Relaxed crystal structures

K2CoV2O7 (P-421m), relaxed in r2SCAN+U:
{"group": "P-42_1m", "cell": {"a": 8.456, "c": 5.575}, "sites": [["K", "4e", 0.1605, 0.6605, 0.4906], ["Co", "2a", 0, 0, 0], ["V", "4e", 0.3576, 0.8576, 0.0512], ["O", "2c", 0, 0.5, 0.8431], ["O", "4e", 0.3546, 0.8546, 0.7557], ["O", "8f", 0.089, 0.1797, 0.8278]]}

Sr2CoSi2O7 (P-421m), relaxed in r2SCAN+U:
{"group": "P-42_1m", "cell": {"a": 8.035, "c": 5.166}, "sites": [["Sr", "4e", 0.1658, 0.6658, 0.4933], ["Co", "2a", 0, 0, 0], ["Si", "4e", 0.3618, 0.8618, 0.0549], ["O", "2c", 0, 0.5, 0.838], ["O", "4e", 0.3602, 0.8602, 0.745], ["O", "8f", 0.0795, 0.1917, 0.799]]}

La2CoAl2O7 (P-421m), relaxed in r2SCAN+U:
{"group": "P-42_1m", "cell": {"a": 7.999, "c": 5.222}, "sites": [["La", "4e", 0.1681, 0.6681, 0.496], ["Co", "2a", 0, 0, 0], ["Al", "4e", 0.3581, 0.8581, 0.055], ["O", "2c", 0, 0.5, 0.8158], ["O", "4e", 0.3602, 0.8602, 0.7218], ["O", "8f", 0.0848, 0.1764, 0.7758]]}

Eu2CoSi2O7 (P-421m), relaxed in r2SCAN+U:
{"group": "P-42_1m", "cell": {"a": 8.021, "c": 5.136}, "sites": [["Eu", "4e", 0.1655, 0.6655, 0.4928], ["Co", "2a", 0, 0, 0], ["Si", "4e", 0.3613, 0.8613, 0.0558], ["O", "2c", 0, 0.5, 0.839], ["O", "4e", 0.3595, 0.8595, 0.7439], ["O", "8f", 0.0795, 0.1915, 0.7962]]}

Eu2CoSi2O7 (P-421m), relaxed in r2SCANh:
{"group": "P-42_1m", "cell": {"a": 8.007, "c": 5.144}, "sites": [["Eu", "4e", 0.1652, 0.6652, 0.4924], ["Co", "2a", 0, 0, 0], ["Si", "4e", 0.3614, 0.8614, 0.0541], ["O", "2c", 0, 0.5, 0.8411], ["O", "4e", 0.3596, 0.8596, 0.7436], ["O", "8f", 0.0797, 0.1914, 0.7995]]}

Ba2CoSi2O7 (P-421m), relaxed in r2SCAN+U:
{"group": "P-42_1m", "cell": {"a": 8.239, "c": 5.415}, "sites": [["Ba", "4e", 0.1654, 0.6654, 0.4906], ["Co", "2a", 0, 0, 0], ["Si", "4e", 0.3637, 0.8637, 0.042], ["O", "2c", 0, 0.5, 0.8629], ["O", "4e", 0.3603, 0.8603, 0.746], ["O", "8f", 0.0779, 0.1962, 0.8222]]}

Ac2CoAl2O7 (P-421m), relaxed in r2SCAN+U:
{"group": "P-42_1m", "cell": {"a": 8.176, "c": 5.295}, "sites": [["Ac", "4e", 0.1675, 0.6675, 0.4967], ["Co", "2a", 0, 0, 0], ["Al", "4e", 0.3598, 0.8598, 0.0501], ["O", "2c", 0, 0.5, 0.8277], ["O", "4e", 0.3618, 0.8618, 0.721], ["O", "8f", 0.0817, 0.1804, 0.7872]]}

Sr2CoSi2O7 (C2/c), relaxed in r2SCAN+U:
{"group": "C2/c", "cell": {"a": 8.231, "b": 10.344, "c": 8.357, "beta": 112.98}, "sites": [["Sr", "8f", 0.2231, 0.0357, 0.9794], ["Co", "4e", 0, 0.2592, 0.25], ["Si", "8f", 0.1103, 0.289, 0.6355], ["O", "4e", 0, 0.3447, 0.75], ["O", "8f", 0.1049, 0.1338, 0.6297], ["O", "8f", 0.0162, 0.3629, 0.4503], ["O", "8f", 0.3034, 0.3549, 0.7352]]}

Sr2CoSi2O7 (P42/mnm), relaxed in r2SCAN+U:
{"group": "P4_2/mnm", "cell": {"a": 7.962, "c": 10.536}, "sites": [["Sr", "4f", 0.1829, 0.1829, 0], ["Sr", "4g", 0.3462, 0.6538, 0], ["Co", "4d", 0, 0.5, 0.25], ["Si", "8j", 0.3617, 0.3617, 0.2873], ["O", "4e", 0, 0, 0.156], ["O", "8j", 0.3632, 0.3632, 0.1351], ["O", "16k", 0.0804, 0.6877, 0.1447]]}
